Relaxed structures from a DFT study of the perfect 60° dislocation in Si (Fd-3m)

They can include metastable forms and reference structures, such as a clean host or a free molecule. Learned potentials proposed many of the starting structures, and made any amorphous part.

A clean dipole's atoms and cell (Si288), relaxed in r2SCAN:
288
Lattice="18.2424 -18.9554 -1.0471 21.6869 18.9554 0.6057 0 0 7.6996" pbc="T T T"
Si 23.817 -0.394 -0.181
Si 25.956 0.451 -0.192
Si 17.622 -2.755 -0.06
Si 19.815 -16.194 0.009
Si 22.101 -15.395 0.022
Si 22.255 -5.918 0.05
Si 15.472 -3.591 0.007
Si 22.101 -3.553 -0.033
Si 24.309 -2.732 -0.013
Si 15.475 -15.426 0.066
Si 15.63 -13.074 0.135
Si 22.267 -13.026 0.071
Si 24.542 -12.263 0.112
Si 17.836 -12.243 0.089
Si 17.884 -9.884 0.107
Si 24.588 -9.868 0.109
Si 20.095 -9.079 0.082
Si 13.494 -6.826 0.145
Si 20.043 -6.715 0.051
Si 26.837 -6.641 0.123
Si 15.636 -5.943 0.087
Si 29.09 -3.296 0.141
Si 11.293 -3.172 0.143
Si 13.534 -9.144 0.175
Si 26.845 -9.067 0.168
Si 29.09 -5.75 0.187
Si 11.335 -9.874 0.342
Si 31.532 -2.626 0.35
Si 10.887 -0.924 0.331
Si 32.223 -0.317 0.445
Si 9.122 -6.136 0.482
Si 38.788 -0.419 0.511
Si 34.498 0.404 0.515
Si 6.907 -6.776 0.604
Si 9.138 -3.85 0.588
Si 34.942 2.74 0.727
Si 4.985 -2.74 0.755
Si 30.788 3.849 0.896
Si 33.019 6.776 0.879
Si 5.429 -0.404 0.968
Si 7.704 0.316 1.038
Si 1.139 0.418 0.972
Si 30.804 6.135 1.001
Si 8.395 2.626 1.133
Si 28.592 9.873 1.141
Si 29.039 0.923 1.151
Si 28.633 3.172 1.339
Si 10.837 3.296 1.342
Si 10.836 5.75 1.296
Si 26.432 6.825 1.337
Si 13.082 9.067 1.314
Si 26.392 9.143 1.308
Si 24.297 13.074 1.348
Si 17.672 5.918 1.433
Si 24.291 5.943 1.396
Si 13.089 6.641 1.36
Si 19.883 6.715 1.431
Si 19.831 9.079 1.4
Si 15.338 9.868 1.373
Si 22.043 9.884 1.376
Si 22.091 12.243 1.394
Si 15.385 12.263 1.37
Si 17.659 13.026 1.411
Si 24.452 15.425 1.417
Si 15.618 2.731 1.496
Si 22.304 2.754 1.543
Si 17.826 3.553 1.515
Si 24.454 3.591 1.475
Si 17.825 15.395 1.46
Si 20.112 16.194 1.474
Si 13.97 -0.451 1.675
Si 20.534 -0.406 1.728
Si 16.109 0.394 1.663
Si 22.71 0.412 1.736
Si 27.178 -0.285 1.756
Si 18.751 -15.392 1.946
Si 18.751 -3.561 1.881
Si 25.538 -3.49 1.944
Si 14.371 -2.802 1.927
Si 20.935 -2.754 1.87
Si 16.514 -16.231 1.969
Si 18.923 -13.032 2.002
Si 21.162 -12.231 1.997
Si 21.214 -9.863 2.007
Si 16.789 -9.091 2.037
Si 23.452 -9.073 2.024
Si 16.732 -6.738 2.013
Si 23.415 -6.693 1.987
Si 18.916 -5.922 1.968
Si 25.649 -5.876 2.024
Si 12.359 -3.901 2.047
Si 27.779 -2.599 2.001
Si 14.57 -12.255 2.068
Si 14.605 -9.918 2.096
Si 27.969 -9.914 2.112
Si 30.224 -6.612 2.136
Si 12.43 -6.183 2.123
Si 32.513 -5.873 2.244
Si 10.231 -9.156 2.306
Si 32.633 -3.486 2.282
Si 34.981 -2.755 2.347
Si 31.162 0.72 2.266
Si 10.224 -6.856 2.367
Si 35.494 -0.424 2.436
Si 8.12 -2.945 2.547
Si 37.764 0.387 2.455
Si 5.859 -5.956 2.552
Si 5.933 -3.63 2.648
Si 33.95 3.621 2.67
Si 10.841 -0.891 2.776
Si 31.746 2.944 2.762
Si 34.05 5.951 2.775
Si 2.183 -0.392 2.897
Si 4.472 0.412 2.936
Si 8.563 -0.663 2.959
Si 4.947 2.749 2.994
Si 29.711 6.835 2.976
Si 29.692 9.138 3.037
Si 7.294 3.471 3.06
Si 7.414 5.863 3.093
Si 27.545 6.056 3.243
Si 9.703 6.605 3.197
Si 11.957 9.909 3.221
Si 25.303 9.943 3.226
Si 12.145 2.631 3.322
Si 14.281 5.883 3.306
Si 16.516 6.698 3.345
Si 23.185 6.734 3.319
Si 16.477 9.078 3.308
Si 23.131 9.089 3.294
Si 18.716 9.865 3.325
Si 18.768 12.234 3.334
Si 25.339 12.269 3.259
Si 21.008 13.035 3.33
Si 25.553 2.805 3.418
Si 14.391 3.5 3.385
Si 21.17 3.564 3.448
Si 27.64 3.731 3.372
Si 21.002 5.923 3.363
Si 21.184 15.395 3.388
Si 23.428 16.226 3.371
Si 12.685 0.312 3.503
Si 18.988 2.754 3.462
Si 17.217 -0.417 3.631
Si 19.38 0.407 3.624
Si 23.921 -0.383 3.684
Si 26.087 0.496 3.685
Si 22.104 -3.547 3.816
Si 17.63 -2.76 3.796
Si 24.319 -2.731 3.839
Si 19.815 -16.19 3.86
Si 15.459 -15.425 3.902
Si 22.098 -15.388 3.872
Si 22.266 -13.022 3.921
Si 17.834 -12.245 3.936
Si 20.095 -9.078 3.93
Si 20.045 -6.713 3.898
Si 15.635 -5.95 3.942
Si 22.258 -5.915 3.898
Si 15.483 -3.595 3.852
Si 11.216 -2.992 3.857
Si 15.624 -13.07 3.973
Si 24.539 -12.259 3.959
Si 17.883 -9.884 3.955
Si 24.587 -9.867 3.957
Si 26.843 -9.068 4.017
Si 13.507 -6.866 4.05
Si 26.834 -6.643 3.971
Si 29.084 -5.755 4.032
Si 29.075 -3.304 3.982
Si 13.538 -9.176 4.054
Si 11.332 -9.898 4.198
Si 31.499 -2.632 4.189
Si 32.053 -0.296 4.206
Si 9.131 -6.09 4.32
Si 34.397 0.416 4.324
Si 6.917 -6.749 4.446
Si 9.131 -3.792 4.412
Si 38.8 -0.424 4.366
Si 5.01 -2.741 4.622
Si 34.917 2.741 4.561
Si 33.009 6.749 4.737
Si 1.127 0.424 4.817
Si 30.796 3.791 4.771
Si 5.53 -0.416 4.858
Si 30.795 6.09 4.863
Si 7.874 0.295 4.976
Si 8.428 2.632 4.994
Si 28.595 9.898 4.985
Si 26.42 6.865 5.132
Si 26.389 9.176 5.128
Si 10.852 3.304 5.2
Si 10.842 5.755 5.15
Si 24.291 5.95 5.24
Si 13.093 6.643 5.211
Si 13.083 9.068 5.165
Si 15.339 9.867 5.225
Si 22.043 9.884 5.227
Si 22.092 12.245 5.246
Si 15.387 12.259 5.223
Si 24.303 13.07 5.21
Si 15.607 2.731 5.343
Si 28.71 2.991 5.325
Si 24.443 3.595 5.33
Si 17.669 5.915 5.284
Si 19.882 6.713 5.284
Si 19.831 9.078 5.252
Si 17.661 13.022 5.262
Si 17.829 15.387 5.311
Si 24.468 15.425 5.281
Si 20.112 16.19 5.322
Si 22.296 2.76 5.386
Si 17.822 3.547 5.366
Si 13.839 -0.496 5.498
Si 16.005 0.383 5.498
Si 20.546 -0.407 5.558
Si 22.709 0.417 5.551
Si 18.756 -3.565 5.734
Si 20.938 -2.754 5.72
Si 27.241 -0.312 5.679
Si 16.499 -16.226 5.812
Si 18.743 -15.396 5.795
Si 21.159 -12.234 5.849
Si 23.411 -6.698 5.837
Si 18.924 -5.923 5.819
Si 12.286 -3.732 5.811
Si 25.535 -3.501 5.798
Si 14.373 -2.805 5.764
Si 18.918 -13.035 5.853
Si 14.588 -12.269 5.923
Si 21.211 -9.865 5.857
Si 16.795 -9.089 5.888
Si 23.45 -9.078 5.874
Si 16.741 -6.734 5.863
Si 12.381 -6.057 5.939
Si 25.645 -5.883 5.876
Si 27.782 -2.631 5.86
Si 14.623 -9.943 5.956
Si 27.969 -9.909 5.962
Si 30.223 -6.605 5.985
Si 10.234 -9.138 6.146
Si 32.512 -5.863 6.089
Si 32.633 -3.471 6.123
Si 10.215 -6.836 6.206
Si 34.98 -2.749 6.188
Si 35.455 -0.412 6.246
Si 31.364 0.663 6.223
Si 37.744 0.391 6.285
Si 5.876 -5.951 6.408
Si 8.181 -2.944 6.421
Si 29.086 0.891 6.406
Si 5.977 -3.621 6.513
Si 33.994 3.629 6.534
Si 31.807 2.944 6.635
Si 34.068 5.956 6.63
Si 2.163 -0.387 6.728
Si 4.433 0.424 6.747
Si 4.946 2.755 6.836
Si 29.702 6.856 6.815
Si 8.764 -0.72 6.916
Si 7.293 3.486 6.9
Si 7.413 5.873 6.938
Si 29.696 9.155 6.877
Si 9.703 6.612 7.046
Si 27.567 3.9 7.135
Si 27.497 6.182 7.059
Si 23.137 9.091 7.145
Si 11.958 9.914 7.07
Si 25.321 9.918 7.086
Si 25.357 12.255 7.115
Si 12.147 2.599 7.181
Si 14.388 3.49 7.238
Si 14.277 5.876 7.158
Si 21.01 5.922 7.214
Si 16.512 6.693 7.196
Si 23.194 6.737 7.17
Si 16.475 9.073 7.158
Si 18.713 9.863 7.175
Si 18.765 12.231 7.185
Si 21.004 13.032 7.18
Si 21.176 15.392 7.236
Si 23.413 16.23 7.213
Si 18.991 2.754 7.312
Si 25.555 2.802 7.255
Si 21.175 3.561 7.301
Si 17.216 -0.412 7.446
Si 12.748 0.285 7.426
Si 19.392 0.406 7.454

A clean dipole's atoms and cell (Si288), relaxed in r2SCAN:
288
Lattice="17.7656 -18.8193 -1.2267 22.2757 18.8193 0.5844 0 0 7.6996" pbc="T T T"
Si 16.224 -1.936 -0.32
Si 18.424 -1.158 -0.298
Si 24.95 1.151 -0.294
Si 18.057 -17.661 -0.208
Si 22.865 -2.002 -0.23
Si 25.044 -1.2 -0.203
Si 27.144 1.98 -0.225
Si 20.795 -14.574 -0.122
Si 23.117 -13.874 -0.097
Si 16.439 -13.621 -0.083
Si 23.227 -11.486 -0.071
Si 18.76 -10.566 -0.071
Si 18.758 -8.215 -0.079
Si 20.992 -7.487 -0.095
Si 20.909 -5.125 -0.15
Si 14.258 -5.048 -0.072
Si 27.734 -5.025 -0.066
Si 23.13 -4.359 -0.138
Si 16.45 -4.273 -0.144
Si 29.509 -1.743 -0.095
Si 31.057 0.046 -0.127
Si 14.21 -14.308 -0.015
Si 16.526 -11.285 -0.028
Si 25.503 -10.721 -0.014
Si 25.517 -8.312 -0.048
Si 14.332 -7.378 -0.005
Si 27.754 -7.425 -0.011
Si 29.994 -4.092 -0.005
Si 12.129 -10.411 0.123
Si 12.111 -8.07 0.163
Si 9.858 -4.084 0.237
Si 37.449 -1.903 0.248
Si 33.269 -0.683 0.206
Si 7.803 -7.568 0.423
Si 33.914 1.528 0.431
Si 36.142 2.211 0.398
Si 7.865 -5.271 0.524
Si 6.123 -1.525 0.85
Si 32.173 5.273 0.758
Si 3.896 -2.209 0.883
Si 32.235 7.571 0.858
Si 2.589 1.905 1.033
Si 30.179 4.087 1.045
Si 6.769 0.685 1.075
Si 27.927 8.073 1.118
Si 27.909 10.414 1.159
Si 10.044 4.094 1.286
Si 12.304 5.027 1.347
Si 12.284 7.427 1.292
Si 25.706 7.381 1.287
Si 14.521 8.314 1.33
Si 14.535 10.723 1.295
Si 23.512 11.287 1.309
Si 25.828 14.31 1.297
Si 8.98 -0.044 1.408
Si 10.529 1.746 1.376
Si 23.588 4.276 1.425
Si 16.909 4.361 1.419
Si 25.78 5.05 1.353
Si 19.129 5.127 1.431
Si 19.046 7.489 1.376
Si 21.28 8.218 1.36
Si 21.278 10.568 1.352
Si 16.811 11.488 1.353
Si 23.599 13.624 1.364
Si 16.921 13.876 1.378
Si 19.243 14.576 1.404
Si 12.894 -1.977 1.506
Si 14.994 1.202 1.484
Si 17.173 2.004 1.512
Si 21.981 17.663 1.489
Si 19.549 -1.965 1.649
Si 15.088 -1.149 1.575
Si 21.614 1.161 1.58
Si 23.814 1.938 1.601
Si 17.049 -16.818 1.728
Si 26.151 -1.988 1.743
Si 21.745 -1.197 1.674
Si 30.663 1.576 1.684
Si 17.454 -14.48 1.826
Si 19.722 -13.75 1.81
Si 19.843 -11.39 1.848
Si 22.113 -8.301 1.836
Si 17.652 -7.413 1.848
Si 24.285 -5.16 1.804
Si 17.568 -5.067 1.788
Si 19.778 -4.317 1.763
Si 26.506 -4.323 1.836
Si 28.297 -1.138 1.811
Si 28.278 1.213 1.751
Si 13.18 -13.497 1.937
Si 22.107 -10.674 1.851
Si 15.449 -10.483 1.912
Si 15.436 -8.152 1.91
Si 28.914 -8.197 1.931
Si 24.355 -7.535 1.863
Si 31.215 -4.832 1.95
Si 13.147 -4.282 1.853
Si 13.224 -11.173 2.02
Si 31.162 -7.275 1.977
Si 11.004 -7.296 2.117
Si 10.933 -4.927 2.133
Si 33.581 -4.098 2.075
Si 34.083 -1.739 2.131
Si 36.426 -1.06 2.178
Si 8.89 -8.258 2.315
Si 37.047 1.262 2.307
Si 32.882 2.341 2.375
Si 6.773 -4.591 2.488
Si 33.265 4.593 2.644
Si 7.156 -2.339 2.756
Si 2.991 -1.26 2.825
Si 31.148 8.26 2.816
Si 3.611 1.062 2.953
Si 5.955 1.742 3
Si 29.105 4.93 2.998
Si 29.034 7.298 3.015
Si 6.457 4.1 3.056
Si 26.814 11.175 3.111
Si 8.823 4.835 3.181
Si 8.876 7.277 3.154
Si 11.124 8.199 3.2
Si 24.602 8.155 3.221
Si 24.589 10.485 3.22
Si 26.858 13.5 3.194
Si 11.741 1.14 3.32
Si 13.532 4.325 3.295
Si 26.891 4.284 3.278
Si 22.47 5.069 3.343
Si 15.753 5.162 3.327
Si 22.386 7.415 3.284
Si 15.683 7.537 3.269
Si 17.925 8.303 3.295
Si 17.932 10.676 3.28
Si 20.195 11.392 3.283
Si 20.316 13.752 3.321
Si 22.584 14.482 3.305
Si 9.375 -1.575 3.447
Si 11.76 -1.211 3.38
Si 13.886 1.991 3.388
Si 20.26 4.319 3.368
Si 22.989 16.82 3.404
Si 16.224 -1.936 3.53
Si 18.294 1.199 3.457
Si 20.489 1.967 3.482
Si 18.057 -17.661 3.642
Si 22.865 -2.002 3.62
Si 18.424 -1.158 3.552
Si 25.044 -1.2 3.647
Si 24.95 1.151 3.556
Si 27.144 1.979 3.625
Si 20.795 -14.574 3.727
Si 20.909 -5.125 3.7
Si 23.13 -4.359 3.712
Si 16.45 -4.273 3.706
Si 31.057 0.046 3.723
Si 14.21 -14.308 3.835
Si 23.117 -13.874 3.753
Si 16.439 -13.621 3.767
Si 23.227 -11.486 3.778
Si 16.526 -11.285 3.822
Si 25.503 -10.721 3.836
Si 18.76 -10.566 3.779
Si 25.517 -8.312 3.801
Si 18.758 -8.215 3.771
Si 20.992 -7.487 3.755
Si 14.332 -7.378 3.845
Si 27.754 -7.425 3.839
Si 14.258 -5.048 3.778
Si 27.734 -5.025 3.784
Si 29.994 -4.092 3.845
Si 29.509 -1.743 3.755
Si 12.129 -10.411 3.973
Si 12.111 -8.07 4.013
Si 9.858 -4.084 4.086
Si 37.449 -1.903 4.098
Si 33.269 -0.683 4.056
Si 36.142 2.211 4.248
Si 7.803 -7.568 4.273
Si 33.914 1.528 4.281
Si 7.865 -5.271 4.373
Si 32.173 5.273 4.608
Si 3.896 -2.209 4.733
Si 6.123 -1.525 4.7
Si 32.235 7.571 4.708
Si 6.769 0.685 4.925
Si 2.589 1.905 4.883
Si 30.179 4.087 4.894
Si 27.927 8.073 4.968
Si 27.909 10.414 5.008
Si 10.044 4.094 5.136
Si 12.284 7.427 5.142
Si 25.706 7.381 5.136
Si 14.535 10.723 5.145
Si 25.828 14.31 5.146
Si 10.529 1.746 5.226
Si 12.304 5.027 5.197
Si 25.78 5.05 5.203
Si 19.046 7.489 5.226
Si 21.28 8.218 5.21
Si 14.521 8.314 5.18
Si 21.278 10.568 5.202
Si 23.512 11.287 5.159
Si 16.811 11.488 5.203
Si 23.599 13.624 5.214
Si 16.921 13.876 5.228
Si 8.98 -0.044 5.258
Si 14.994 1.202 5.334
Si 23.588 4.276 5.275
Si 16.909 4.361 5.269
Si 19.129 5.127 5.281
Si 19.243 14.576 5.254
Si 21.981 17.663 5.339
Si 12.894 -1.977 5.356
Si 15.088 -1.149 5.425
Si 21.614 1.161 5.429
Si 17.173 2.004 5.361
Si 19.549 -1.965 5.499
Si 21.745 -1.197 5.524
Si 30.663 1.577 5.534
Si 23.814 1.938 5.451
Si 17.049 -16.818 5.577
Si 17.568 -5.067 5.638
Si 19.778 -4.317 5.613
Si 26.151 -1.988 5.593
Si 28.278 1.213 5.6
Si 17.454 -14.48 5.676
Si 19.722 -13.75 5.66
Si 19.843 -11.39 5.698
Si 22.107 -10.674 5.701
Si 22.113 -8.301 5.686
Si 24.355 -7.535 5.712
Si 17.652 -7.413 5.698
Si 24.285 -5.16 5.654
Si 13.147 -4.282 5.703
Si 26.506 -4.322 5.686
Si 28.298 -1.138 5.661
Si 13.18 -13.497 5.787
Si 15.449 -10.483 5.761
Si 15.436 -8.152 5.76
Si 28.914 -8.197 5.781
Si 31.162 -7.275 5.827
Si 31.215 -4.832 5.8
Si 13.224 -11.173 5.87
Si 33.581 -4.098 5.925
Si 11.004 -7.296 5.966
Si 10.933 -4.927 5.983
Si 34.083 -1.739 5.981
Si 36.426 -1.06 6.028
Si 8.89 -8.258 6.165
Si 37.047 1.262 6.156
Si 32.882 2.341 6.225
Si 6.773 -4.591 6.337
Si 33.265 4.593 6.493
Si 7.156 -2.339 6.606
Si 2.991 -1.26 6.674
Si 31.148 8.26 6.666
Si 3.611 1.062 6.803
Si 29.105 4.93 6.848
Si 5.955 1.742 6.85
Si 6.457 4.1 6.906
Si 29.034 7.299 6.864
Si 8.823 4.834 7.031
Si 8.876 7.277 7.004
Si 26.814 11.175 6.961
Si 26.858 13.5 7.044
Si 13.532 4.325 7.145
Si 26.891 4.284 7.127
Si 22.386 7.415 7.133
Si 15.683 7.537 7.119
Si 11.124 8.199 7.05
Si 24.602 8.155 7.071
Si 17.925 8.303 7.145
Si 24.589 10.485 7.069
Si 17.932 10.676 7.13
Si 20.195 11.392 7.133
Si 11.76 -1.211 7.23
Si 11.74 1.14 7.17
Si 13.886 1.991 7.238
Si 20.26 4.319 7.218
Si 22.47 5.069 7.193
Si 15.753 5.162 7.177
Si 20.316 13.752 7.171
Si 22.584 14.482 7.155
Si 9.375 -1.574 7.297
Si 18.294 1.199 7.307
Si 20.489 1.967 7.332
Si 22.989 16.82 7.253

A clean dipole's atoms and cell (Si288), relaxed in r2SCAN:
288
Lattice="18.053 -18.8263 -1.0506 21.9748 18.8263 0.4096 0 0 7.6996" pbc="T T T"
Si 17.041 -1.952 -0.296
Si 19.231 -1.171 -0.267
Si 28.115 1.566 -0.255
Si 23.65 -1.978 -0.184
Si 25.741 1.22 -0.179
Si 19.098 -17.677 -0.061
Si 21.838 -5.112 -0.085
Si 17.34 -4.286 -0.099
Si 24.064 -4.307 -0.063
Si 25.791 -1.137 -0.109
Si 21.78 -14.545 -0.005
Si 17.346 -13.7 0.019
Si 24.209 -11.44 0.035
Si 17.454 -11.346 0.049
Si 19.693 -10.584 0.018
Si 19.692 -8.227 -0.006
Si 21.931 -7.473 -0.012
Si 15.257 -7.407 0.047
Si 15.153 -5.071 -0.039
Si 15.104 -14.457 0.066
Si 26.488 -10.656 0.098
Si 26.508 -8.22 0.052
Si 28.75 -7.31 0.104
Si 28.78 -4.855 0.06
Si 13.076 -10.454 0.17
Si 13.043 -8.107 0.203
Si 31.145 -4.127 0.189
Si 31.59 -1.758 0.227
Si 10.909 -11.29 0.289
Si 10.767 -4.081 0.264
Si 33.937 -1.1 0.278
Si 8.742 -7.559 0.431
Si 34.494 1.224 0.39
Si 36.744 2.018 0.381
Si 30.304 2.331 0.443
Si 8.78 -5.261 0.531
Si 32.845 5.232 0.604
Si 4.442 -4.438 0.697
Si 30.632 4.59 0.705
Si 6.969 -1.507 0.846
Si 4.735 -2.144 0.867
Si 28.489 8.277 0.873
Si 7.568 0.719 1.049
Si 3.335 1.935 0.999
Si 26.485 4.957 1.036
Si 26.377 7.326 1.045
Si 28.497 10.581 0.956
Si 6.057 4.988 1.078
Si 24.163 11.268 1.125
Si 10.765 4.11 1.248
Si 12.971 7.436 1.24
Si 21.956 8.205 1.232
Si 21.941 10.547 1.215
Si 15.235 10.637 1.246
Si 24.227 13.613 1.189
Si 24.28 4.305 1.316
Si 13.019 5.032 1.31
Si 19.743 7.443 1.283
Si 15.224 8.251 1.275
Si 17.507 11.381 1.257
Si 17.628 13.744 1.275
Si 19.9 14.514 1.264
Si 20.253 16.86 1.327
Si 22.524 17.643 1.313
Si 9.78 -0.019 1.401
Si 11.315 1.768 1.361
Si 17.635 4.326 1.377
Si 19.847 5.092 1.361
Si 13.712 -1.993 1.509
Si 15.778 1.19 1.483
Si 17.956 1.981 1.512
Si 15.899 -1.161 1.593
Si 22.417 1.171 1.605
Si 20.36 -1.971 1.686
Si 22.539 -1.18 1.716
Si 24.604 2.004 1.689
Si 18.469 -5.082 1.837
Si 20.681 -4.315 1.821
Si 27.001 -1.758 1.837
Si 28.536 0.029 1.797
Si 18.064 -16.85 1.872
Si 18.416 -14.503 1.934
Si 20.689 -13.734 1.924
Si 20.809 -11.371 1.941
Si 23.092 -8.241 1.923
Si 18.573 -7.432 1.915
Si 25.297 -5.022 1.888
Si 14.037 -4.295 1.881
Si 14.089 -13.603 2.01
Si 23.082 -10.627 1.952
Si 16.376 -10.537 1.983
Si 16.36 -8.195 1.966
Si 29.882 -8.16 2.049
Si 25.346 -7.425 1.958
Si 27.551 -4.1 1.951
Si 14.153 -11.258 2.073
Si 32.26 -4.977 2.12
Si 30.749 -0.709 2.149
Si 11.94 -7.316 2.153
Si 11.831 -4.947 2.161
Si 34.59 -4.271 2.152
Si 34.982 -1.924 2.2
Si 37.272 -1.14 2.209
Si 9.828 -8.267 2.325
Si 37.768 1.194 2.294
Si 33.581 2.154 2.331
Si 31.348 1.517 2.353
Si 7.685 -4.58 2.493
Si 33.875 4.448 2.502
Si 5.471 -5.222 2.594
Si 29.537 5.271 2.668
Si 31.795 8.255 2.652
Si 8.013 -2.321 2.755
Si 3.822 -1.213 2.808
Si 29.574 7.569 2.767
Si 4.38 1.111 2.92
Si 27.549 4.091 2.934
Si 27.407 11.3 2.909
Si 6.726 1.768 2.971
Si 7.172 4.138 3.009
Si 25.274 8.117 2.995
Si 25.241 10.464 3.028
Si 9.537 4.865 3.138
Si 9.566 7.32 3.094
Si 11.808 8.231 3.146
Si 20.862 11.357 3.149
Si 23.213 14.467 3.133
Si 23.163 5.081 3.237
Si 23.059 7.417 3.152
Si 16.386 7.483 3.21
Si 18.624 8.238 3.205
Si 18.624 10.595 3.18
Si 14.107 11.451 3.163
Si 20.971 13.711 3.179
Si 23.548 16.818 3.227
Si 12.525 1.147 3.307
Si 14.253 4.317 3.261
Si 20.977 4.297 3.297
Si 16.478 5.122 3.284
Si 12.576 -1.209 3.377
Si 14.667 1.988 3.382
Si 10.201 -1.557 3.453
Si 19.085 1.182 3.465
Si 21.276 1.962 3.494
Si 17.041 -1.952 3.554
Si 19.231 -1.171 3.583
Si 28.115 1.567 3.594
Si 23.65 -1.978 3.666
Si 25.791 -1.137 3.741
Si 25.74 1.22 3.671
Si 19.098 -17.677 3.789
Si 21.78 -14.545 3.845
Si 19.692 -8.227 3.843
Si 21.931 -7.473 3.837
Si 15.153 -5.071 3.811
Si 21.838 -5.111 3.764
Si 17.34 -4.286 3.75
Si 24.064 -4.307 3.787
Si 15.104 -14.457 3.915
Si 17.346 -13.7 3.869
Si 24.209 -11.44 3.884
Si 17.454 -11.346 3.898
Si 26.488 -10.656 3.948
Si 19.693 -10.585 3.868
Si 26.508 -8.22 3.902
Si 15.257 -7.407 3.896
Si 28.78 -4.855 3.91
Si 13.075 -10.454 4.02
Si 28.75 -7.31 3.954
Si 31.145 -4.127 4.039
Si 10.909 -11.29 4.139
Si 13.043 -8.107 4.053
Si 10.767 -4.081 4.113
Si 31.59 -1.758 4.077
Si 33.936 -1.101 4.128
Si 34.494 1.223 4.24
Si 36.744 2.018 4.23
Si 8.742 -7.559 4.281
Si 30.304 2.331 4.293
Si 8.78 -5.261 4.381
Si 4.442 -4.438 4.547
Si 32.845 5.232 4.454
Si 30.631 4.59 4.555
Si 4.735 -2.144 4.717
Si 6.969 -1.507 4.696
Si 28.489 8.277 4.723
Si 3.335 1.935 4.848
Si 28.497 10.581 4.806
Si 7.568 0.719 4.899
Si 6.057 4.988 4.928
Si 26.485 4.957 4.886
Si 26.377 7.326 4.895
Si 24.163 11.268 4.975
Si 24.227 13.613 5.039
Si 10.765 4.11 5.097
Si 12.971 7.435 5.09
Si 19.743 7.443 5.133
Si 21.956 8.205 5.082
Si 15.224 8.251 5.125
Si 21.941 10.547 5.065
Si 15.235 10.637 5.095
Si 17.507 11.381 5.106
Si 17.628 13.744 5.124
Si 19.9 14.514 5.114
Si 11.315 1.768 5.211
Si 17.635 4.326 5.227
Si 24.279 4.305 5.166
Si 13.019 5.032 5.16
Si 19.847 5.092 5.21
Si 20.253 16.86 5.177
Si 22.524 17.642 5.163
Si 9.78 -0.019 5.251
Si 15.778 1.191 5.333
Si 13.713 -1.993 5.359
Si 15.899 -1.161 5.443
Si 17.956 1.981 5.362
Si 20.36 -1.971 5.536
Si 22.417 1.171 5.455
Si 24.604 2.003 5.539
Si 22.539 -1.18 5.565
Si 28.536 0.029 5.647
Si 18.064 -16.85 5.721
Si 18.469 -5.082 5.687
Si 25.297 -5.022 5.738
Si 14.037 -4.295 5.731
Si 20.681 -4.315 5.671
Si 27.001 -1.758 5.686
Si 18.416 -14.503 5.783
Si 20.689 -13.734 5.773
Si 20.809 -11.371 5.791
Si 23.082 -10.627 5.802
Si 16.376 -10.537 5.832
Si 16.36 -8.195 5.816
Si 23.093 -8.241 5.773
Si 18.573 -7.432 5.765
Si 25.346 -7.425 5.807
Si 27.551 -4.1 5.8
Si 14.089 -13.603 5.859
Si 14.153 -11.258 5.923
Si 29.882 -8.16 5.899
Si 11.94 -7.316 6.003
Si 32.26 -4.978 5.97
Si 11.831 -4.947 6.011
Si 34.59 -4.271 6.002
Si 34.982 -1.924 6.05
Si 30.749 -0.709 5.999
Si 37.272 -1.14 6.059
Si 37.768 1.194 6.144
Si 9.828 -8.267 6.175
Si 31.348 1.517 6.202
Si 33.582 2.154 6.181
Si 7.685 -4.58 6.343
Si 5.471 -5.222 6.444
Si 33.875 4.448 6.352
Si 29.537 5.27 6.517
Si 31.795 8.255 6.502
Si 8.013 -2.321 6.605
Si 29.574 7.568 6.617
Si 3.822 -1.213 6.658
Si 4.38 1.111 6.77
Si 6.726 1.768 6.821
Si 27.549 4.091 6.784
Si 25.274 8.117 6.845
Si 27.407 11.3 6.759
Si 7.172 4.138 6.859
Si 9.566 7.32 6.944
Si 25.241 10.464 6.878
Si 9.537 4.865 6.987
Si 23.059 7.417 7.001
Si 11.808 8.231 6.996
Si 18.624 10.595 7.03
Si 20.862 11.357 6.999
Si 14.107 11.451 7.013
Si 20.971 13.71 7.029
Si 23.213 14.467 6.983
Si 14.253 4.317 7.111
Si 20.977 4.297 7.147
Si 16.478 5.122 7.133
Si 23.163 5.081 7.086
Si 16.386 7.483 7.06
Si 18.624 8.238 7.054
Si 23.548 16.818 7.077
Si 12.576 -1.21 7.227
Si 12.525 1.147 7.157
Si 14.667 1.988 7.232
Si 10.201 -1.556 7.303
Si 19.085 1.182 7.315
Si 21.276 1.962 7.344
